Relaxed crystal structures

Sc7ZrMo12O48 (P1), relaxed in r2SCAN:
{"group": "P1", "cell": {"a": 9.609, "b": 9.703, "c": 13.364, "alpha": 89.92, "beta": 90.02, "gamma": 90.02}, "sites": [["Zr", "1a", 0.2491, 0.0332, 0.1199], ["Sc", "1a", 0.7519, 0.9656, 0.8798], ["Sc", "1a", 0.2506, 0.5339, 0.3828], ["Sc", "1a", 0.7494, 0.4656, 0.6182], ["Sc", "1a", 0.251, 0.9653, 0.6197], ["Sc", "1a", 0.7491, 0.0349, 0.3825], ["Sc", "1a", 0.2499, 0.4669, 0.8799], ["Sc", "1a", 0.7512, 0.5331, 0.118], ["Mo", "1a", 0.9738, 0.2503, -0.0015], ["Mo", "1a", 0.0258, 0.7487, -0.0014], ["Mo", "1a", 0.5246, 0.7501, 0.5], ["Mo", "1a", 0.475, 0.2495, 0.4999], ["Mo", "1a", 0.3937, 0.3862, 0.1449], ["Mo", "1a", 0.6052, 0.6176, 0.8548], ["Mo", "1a", 0.1029, 0.8799, 0.3578], ["Mo", "1a", 0.8962, 0.119, 0.6442], ["Mo", "1a", 0.104, 0.6182, 0.6445], ["Mo", "1a", 0.8962, 0.3813, 0.3554], ["Mo", "1a", 0.3963, 0.1182, 0.8556], ["Mo", "1a", 0.6098, 0.8827, 0.1444], ["O", "1a", 0.3219, 0.4288, 0.0281], ["O", "1a", 0.6772, 0.5734, 0.9717], ["O", "1a", 0.1766, 0.9235, 0.4737], ["O", "1a", 0.8232, 0.0758, 0.5275], ["O", "1a", 0.1774, 0.5755, 0.528], ["O", "1a", 0.8222, 0.4257, 0.4714], ["O", "1a", 0.3218, 0.0738, 0.9737], ["O", "1a", 0.6822, 0.9263, 0.0279], ["O", "1a", 0.1333, 0.8716, 0.0623], ["O", "1a", 0.8707, 0.128, 0.9356], ["O", "1a", 0.3699, 0.3731, 0.4393], ["O", "1a", 0.6297, 0.6262, 0.56], ["O", "1a", 0.3692, 0.1264, 0.5602], ["O", "1a", 0.63, 0.8733, 0.4394], ["O", "1a", 0.1316, 0.6284, 0.9361], ["O", "1a", 0.867, 0.3707, 0.0601], ["O", "1a", 0.0816, 0.165, 0.0887], ["O", "1a", 0.9199, 0.8333, 0.9104], ["O", "1a", 0.4167, 0.6697, 0.4106], ["O", "1a", 0.5825, 0.3303, 0.5892], ["O", "1a", 0.4185, 0.8316, 0.5898], ["O", "1a", 0.5811, 0.168, 0.41], ["O", "1a", 0.0827, 0.3334, 0.9112], ["O", "1a", 0.9191, 0.6651, 0.0869], ["O", "1a", 0.4258, 0.9132, 0.1406], ["O", "1a", 0.5772, 0.0904, 0.8606], ["O", "1a", 0.0778, 0.4079, 0.36], ["O", "1a", 0.9226, 0.5918, 0.6398], ["O", "1a", 0.0775, 0.0908, 0.6407], ["O", "1a", 0.9222, 0.9078, 0.3615], ["O", "1a", 0.4235, 0.5912, 0.8583], ["O", "1a", 0.575, 0.4116, 0.1414], ["O", "1a", 0.3575, 0.2084, 0.1693], ["O", "1a", 0.6392, 0.7933, 0.8311], ["O", "1a", 0.1349, 0.7049, 0.3326], ["O", "1a", 0.8635, 0.2946, 0.6686], ["O", "1a", 0.1382, 0.7933, 0.67], ["O", "1a", 0.8632, 0.2057, 0.3313], ["O", "1a", 0.3633, 0.2938, 0.8324], ["O", "1a", 0.6414, 0.707, 0.1684], ["O", "1a", 0.3196, 0.4901, 0.2387], ["O", "1a", 0.6795, 0.514, 0.7604], ["O", "1a", 0.1791, 0.9853, 0.2618], ["O", "1a", 0.8206, 0.0144, 0.7376], ["O", "1a", 0.178, 0.5123, 0.7379], ["O", "1a", 0.8229, 0.4847, 0.2603], ["O", "1a", 0.3223, 0.0148, 0.7612], ["O", "1a", 0.684, 0.986, 0.2388]]}

Sc7HfMo12O48 (P1), relaxed in r2SCAN:
{"group": "P1", "cell": {"a": 9.603, "b": 9.696, "c": 13.357, "alpha": 89.91, "beta": 90, "gamma": 90.02}, "sites": [["Hf", "1a", 0.2491, 0.0332, 0.1194], ["Sc", "1a", 0.7518, 0.9657, 0.8799], ["Sc", "1a", 0.2507, 0.534, 0.3826], ["Sc", "1a", 0.7492, 0.4655, 0.6184], ["Sc", "1a", 0.2512, 0.9654, 0.6194], ["Sc", "1a", 0.749, 0.0351, 0.3824], ["Sc", "1a", 0.2495, 0.467, 0.8799], ["Sc", "1a", 0.751, 0.5331, 0.1185], ["Mo", "1a", 0.974, 0.2499, -0.0007], ["Mo", "1a", 0.0262, 0.7492, -0.0003], ["Mo", "1a", 0.5248, 0.75, 0.4999], ["Mo", "1a", 0.475, 0.2496, 0.4998], ["Mo", "1a", 0.3938, 0.3845, 0.1448], ["Mo", "1a", 0.6052, 0.6172, 0.8553], ["Mo", "1a", 0.104, 0.8812, 0.3567], ["Mo", "1a", 0.8963, 0.1188, 0.6442], ["Mo", "1a", 0.1037, 0.6184, 0.6444], ["Mo", "1a", 0.896, 0.3817, 0.3554], ["Mo", "1a", 0.3955, 0.1176, 0.8561], ["Mo", "1a", 0.608, 0.8826, 0.1444], ["O", "1a", 0.3219, 0.4279, 0.0282], ["O", "1a", 0.6779, 0.5727, 0.972], ["O", "1a", 0.1772, 0.9244, 0.4727], ["O", "1a", 0.8232, 0.0758, 0.5274], ["O", "1a", 0.1765, 0.5757, 0.5276], ["O", "1a", 0.823, 0.4251, 0.472], ["O", "1a", 0.3211, 0.073, 0.9745], ["O", "1a", 0.6807, 0.926, 0.028], ["O", "1a", 0.1349, 0.8717, 0.0634], ["O", "1a", 0.8693, 0.1288, 0.9365], ["O", "1a", 0.3695, 0.3733, 0.4394], ["O", "1a", 0.6298, 0.626, 0.56], ["O", "1a", 0.3694, 0.1263, 0.5604], ["O", "1a", 0.6305, 0.8733, 0.4393], ["O", "1a", 0.1309, 0.6281, 0.937], ["O", "1a", 0.8687, 0.3708, 0.0619], ["O", "1a", 0.0824, 0.1631, 0.0889], ["O", "1a", 0.9205, 0.8344, 0.9116], ["O", "1a", 0.417, 0.6696, 0.4103], ["O", "1a", 0.5826, 0.3303, 0.5892], ["O", "1a", 0.4183, 0.8314, 0.5897], ["O", "1a", 0.5812, 0.1682, 0.4097], ["O", "1a", 0.0824, 0.3328, 0.9116], ["O", "1a", 0.9187, 0.6662, 0.0879], ["O", "1a", 0.4237, 0.9136, 0.1406], ["O", "1a", 0.5765, 0.09, 0.8606], ["O", "1a", 0.0776, 0.4087, 0.3591], ["O", "1a", 0.9222, 0.592, 0.6404], ["O", "1a", 0.0777, 0.0911, 0.6404], ["O", "1a", 0.9232, 0.9087, 0.3605], ["O", "1a", 0.4234, 0.5913, 0.8593], ["O", "1a", 0.5751, 0.4099, 0.1411], ["O", "1a", 0.3569, 0.2063, 0.1688], ["O", "1a", 0.6399, 0.7928, 0.8314], ["O", "1a", 0.1361, 0.7061, 0.3317], ["O", "1a", 0.8635, 0.2945, 0.6689], ["O", "1a", 0.1378, 0.7937, 0.6696], ["O", "1a", 0.863, 0.206, 0.3308], ["O", "1a", 0.3625, 0.2932, 0.8327], ["O", "1a", 0.6393, 0.7067, 0.1682], ["O", "1a", 0.3201, 0.4887, 0.2386], ["O", "1a", 0.6788, 0.5132, 0.7608], ["O", "1a", 0.1801, 0.987, 0.2605], ["O", "1a", 0.821, 0.0141, 0.7379], ["O", "1a", 0.1783, 0.5128, 0.738], ["O", "1a", 0.8214, 0.4858, 0.2611], ["O", "1a", 0.3215, 0.0144, 0.7616], ["O", "1a", 0.6829, 0.9854, 0.2386]]}

Sc7IrMo12O48 (P1), relaxed in r2SCAN:
{"group": "P1", "cell": {"a": 9.556, "b": 9.648, "c": 13.24, "alpha": 89.95, "beta": 89.86, "gamma": 89.91}, "sites": [["Ir", "1a", 0.2488, 0.0328, 0.1152], ["Sc", "1a", 0.75, 0.9664, 0.8825], ["Sc", "1a", 0.2514, 0.5359, 0.3781], ["Sc", "1a", 0.7492, 0.463, 0.6196], ["Sc", "1a", 0.2509, 0.9644, 0.6166], ["Sc", "1a", 0.7503, 0.0352, 0.3788], ["Sc", "1a", 0.2468, 0.4673, 0.8812], ["Sc", "1a", 0.749, 0.5337, 0.1212], ["Mo", "1a", 0.977, 0.2481, 0.0043], ["Mo", "1a", 0.0261, 0.7529, 0.0062], ["Mo", "1a", 0.5253, 0.7488, 0.499], ["Mo", "1a", 0.4761, 0.2501, 0.4992], ["Mo", "1a", 0.3987, 0.3705, 0.1424], ["Mo", "1a", 0.604, 0.6176, 0.8566], ["Mo", "1a", 0.109, 0.8854, 0.3488], ["Mo", "1a", 0.8962, 0.119, 0.6445], ["Mo", "1a", 0.1017, 0.6203, 0.6433], ["Mo", "1a", 0.8956, 0.381, 0.3545], ["Mo", "1a", 0.3907, 0.1157, 0.8576], ["Mo", "1a", 0.5934, 0.8782, 0.1444], ["O", "1a", 0.323, 0.4199, 0.0275], ["O", "1a", 0.6815, 0.5723, 0.9724], ["O", "1a", 0.1827, 0.9262, 0.4671], ["O", "1a", 0.8213, 0.0793, 0.5268], ["O", "1a", 0.1722, 0.5789, 0.5243], ["O", "1a", 0.8286, 0.4167, 0.4753], ["O", "1a", 0.3155, 0.0709, 0.9754], ["O", "1a", 0.6694, 0.9226, 0.0278], ["O", "1a", 0.1344, 0.8745, 0.0675], ["O", "1a", 0.8653, 0.1296, 0.9434], ["O", "1a", 0.368, 0.3765, 0.4433], ["O", "1a", 0.6312, 0.6223, 0.5567], ["O", "1a", 0.3729, 0.1227, 0.5584], ["O", "1a", 0.6313, 0.876, 0.442], ["O", "1a", 0.1288, 0.6268, 0.9439], ["O", "1a", 0.878, 0.3727, 0.0706], ["O", "1a", 0.0877, 0.1602, 0.0906], ["O", "1a", 0.9211, 0.8377, 0.916], ["O", "1a", 0.4192, 0.6711, 0.4063], ["O", "1a", 0.5835, 0.3273, 0.5911], ["O", "1a", 0.4167, 0.825, 0.5913], ["O", "1a", 0.5831, 0.1738, 0.4059], ["O", "1a", 0.0803, 0.3308, 0.9119], ["O", "1a", 0.9152, 0.6729, 0.0956], ["O", "1a", 0.4105, 0.9074, 0.1394], ["O", "1a", 0.5732, 0.0898, 0.8622], ["O", "1a", 0.0775, 0.4107, 0.3541], ["O", "1a", 0.9196, 0.5928, 0.6424], ["O", "1a", 0.0784, 0.0926, 0.638], ["O", "1a", 0.9261, 0.9119, 0.3551], ["O", "1a", 0.4212, 0.594, 0.8637], ["O", "1a", 0.5813, 0.3964, 0.1376], ["O", "1a", 0.3634, 0.192, 0.1639], ["O", "1a", 0.6407, 0.7927, 0.8299], ["O", "1a", 0.1421, 0.7093, 0.3222], ["O", "1a", 0.8643, 0.2942, 0.6738], ["O", "1a", 0.1326, 0.7966, 0.6686], ["O", "1a", 0.8632, 0.2059, 0.3245], ["O", "1a", 0.3581, 0.2921, 0.8318], ["O", "1a", 0.6237, 0.7005, 0.1681], ["O", "1a", 0.3269, 0.4744, 0.2393], ["O", "1a", 0.6734, 0.5104, 0.7613], ["O", "1a", 0.1823, 0.9939, 0.2548], ["O", "1a", 0.8227, 0.0122, 0.7391], ["O", "1a", 0.1794, 0.5157, 0.7374], ["O", "1a", 0.8134, 0.4919, 0.2668], ["O", "1a", 0.3186, 0.0116, 0.7615], ["O", "1a", 0.6703, 0.9811, 0.2393]]}
